Relaxed structures: P4/nmm WO3(001) on Pbcm TlF(100)

1 cell of WO3(001) on 1 of TlF(100), with [010] along [001]; the film is strained by +1.0% and −4.9% in the plane and +1.8% along its normal. The learned potential PET-MAD placed the film on the substrate, for up to three pairs of terminations. DFT then relaxed up to 6 Å on each side of the interface, with the rest of the substrate held and the rest of the film rigid, and the same atoms of each slab alone.

The interface (12 F, 36 O, 12 Tl and 12 W atoms), relaxed in r2SCAN+rVV10:
72
Lattice="5.0438 0 0 0 5.3555 0 0 0 56" pbc="T T F"
Tl 3.783 0.067 7.118
Tl 1.263 2.627 7.124
F 3.786 3.015 7.882
F 1.266 5.038 7.881
F 3.782 0.336 9.543
F 1.258 2.349 9.546
Tl 3.78 2.744 10.299
Tl 1.259 5.292 10.3
Tl 3.783 0.07 13.217
Tl 1.261 2.608 13.217
F 3.783 3.015 13.968
F 1.261 5.018 13.968
F 3.783 0.337 15.638
F 1.261 2.341 15.638
Tl 3.783 2.748 16.389
Tl 1.261 5.286 16.389
Tl 3.779 0.017 19.341
Tl 1.257 2.563 19.283
F 3.779 2.962 20.07
F 1.257 4.932 20.087
F 1.257 2.225 21.631
F 3.779 0.268 21.756
Tl 3.778 2.676 22.494
Tl 1.256 5.222 22.516
O 1.256 2.256 24.509
W 1.263 2.254 26.203
O 0.18 0.671 26.471
O 2.739 1.089 26.513
O 4.829 3.411 26.526
O 2.346 3.83 26.469
W 3.786 4.93 26.944
O 1.267 2.25 28.541
O 3.782 4.933 28.667
W 1.266 2.253 30.279
O 0.183 0.732 30.594
O 2.703 1.089 30.606
O 4.859 3.406 30.604
O 2.34 3.771 30.594
W 3.788 4.928 30.901
O 1.262 2.25 32.545
O 3.785 4.926 32.645
W 1.266 2.253 34.288
O 0.183 0.732 34.585
O 2.703 1.089 34.597
O 4.859 3.406 34.595
O 2.34 3.771 34.585
W 3.788 4.928 34.892
O 1.262 2.25 36.535
O 3.785 4.926 36.636
W 1.266 2.253 38.279
O 0.183 0.732 38.576
O 2.703 1.089 38.587
O 4.859 3.406 38.585
O 2.34 3.771 38.575
W 3.788 4.928 38.882
O 1.262 2.25 40.526
O 3.785 4.926 40.626
W 1.266 2.253 42.27
O 0.183 0.732 42.566
O 2.703 1.089 42.578
O 4.859 3.406 42.576
O 2.34 3.771 42.566
W 3.788 4.928 42.873
O 1.26 2.25 44.604
O 3.787 4.931 44.613
W 1.268 2.252 46.314
O 0.2 0.745 46.734
O 2.325 3.76 46.724
O 2.688 1.132 46.781
O 4.88 3.367 46.787
W 3.792 4.927 47.069
O 3.781 4.931 48.752

The strained slab of P4/nmm WO3(001) alone (36 O and 12 W atoms), relaxed in r2SCAN+rVV10:
48
Lattice="5.0438 0 0 0 5.3555 0 0 0 38.4" pbc="T T F"
O 1.254 2.236 7.109
W 1.263 2.239 8.793
O 0.17 0.666 9.091
O 2.728 1.07 9.128
O 4.835 3.403 9.139
O 2.349 3.811 9.08
W 3.784 4.915 9.559
O 1.264 2.239 11.163
O 3.778 4.916 11.28
W 1.264 2.24 12.899
O 0.18 0.72 13.218
O 2.7 1.077 13.23
O 4.857 3.393 13.228
O 2.337 3.758 13.218
W 3.785 4.916 13.525
O 1.26 2.238 15.168
O 3.782 4.913 15.268
W 1.263 2.24 16.912
O 0.18 0.72 17.209
O 2.7 1.077 17.22
O 4.857 3.393 17.218
O 2.337 3.758 17.208
W 3.785 4.916 17.515
O 1.26 2.238 19.159
O 3.782 4.913 19.259
W 1.263 2.24 20.902
O 0.18 0.72 21.199
O 2.7 1.077 21.211
O 4.857 3.393 21.209
O 2.337 3.758 21.199
W 3.785 4.916 21.506
O 1.26 2.238 23.15
O 3.782 4.913 23.25
W 1.263 2.24 24.893
O 0.18 0.72 25.19
O 2.7 1.077 25.202
O 4.857 3.393 25.2
O 2.337 3.758 25.19
W 3.785 4.916 25.497
O 1.258 2.237 27.228
O 3.784 4.918 27.237
W 1.266 2.24 28.937
O 2.322 3.747 29.348
O 0.197 0.733 29.358
O 2.685 1.119 29.405
O 4.877 3.354 29.411
W 3.789 4.914 29.693
O 3.779 4.919 31.375
